Relaxed point defects in GeIn2Ni3 (P6/mmm)

Each is one defect in a periodic cell, named by the atoms that it adds and removes. Nearby atoms may have rearranged, and its site needn't be the most stable one. Unless it was free, the lattice is the bulk crystal's, which may come from another functional.

One interstitial C atom (CGe8In16Ni24), relaxed in r2SCAN with the lattice free:
49
Lattice="-0.004 0.007 8.8469 4.8627 8.7694 0.0036 -10.0259 0.1736 0.0036" pbc="T T T"
In -7.52 1.443 2.193
In -2.353 1.57 2.211
In -4.937 2.934 2.193
In 0.157 3.052 2.204
In -5.306 5.86 2.207
In -0.188 5.967 2.174
In -2.768 7.292 2.215
In 2.368 7.442 2.174
Ge -7.3 4.044 4.276
Ni -2.249 0.094 4.416
Ge -5.07 0.181 4.398
Ni -6.186 2.115 4.434
Ni -8.788 2.205 4.41
Ni -3.694 2.215 4.41
Ni -1.216 2.439 4.412
Ni -4.963 4.414 4.41
Ge -2.561 4.395 4.417
Ni 0.207 4.541 4.435
Ni 3.405 6.388 4.435
Ni -1.542 6.464 4.42
Ni -4.089 6.742 4.416
Ni 0.909 7.019 4.395
Ni -2.656 8.776 4.413
Ge -5.11 8.885 4.421
C 1.794 5.486 4.603
In -7.525 1.465 6.631
In -2.369 1.579 6.614
In -4.954 2.949 6.631
In 0.149 3.044 6.626
In -5.295 5.863 6.63
In -2.768 7.311 6.618
In -0.198 5.971 6.664
In 2.369 7.453 6.664
Ge -5.044 0.137 8.837
Ni -2.263 0.109 8.839
Ni -6.24 2.208 8.841
Ni -3.713 2.223 8.833
Ni -8.752 2.303 8.84
Ni -1.217 2.392 8.837
Ge -7.506 4.401 8.85
Ni -5.065 4.431 8.84
Ge -2.595 4.399 8.84
Ni 0.168 4.498 8.838
Ni 3.462 6.4 8.838
Ni -1.547 6.484 8.843
Ni -4.047 6.72 8.84
Ni 0.971 6.911 8.836
Ni -2.653 8.796 8.837
Ge -5.097 8.917 8.843
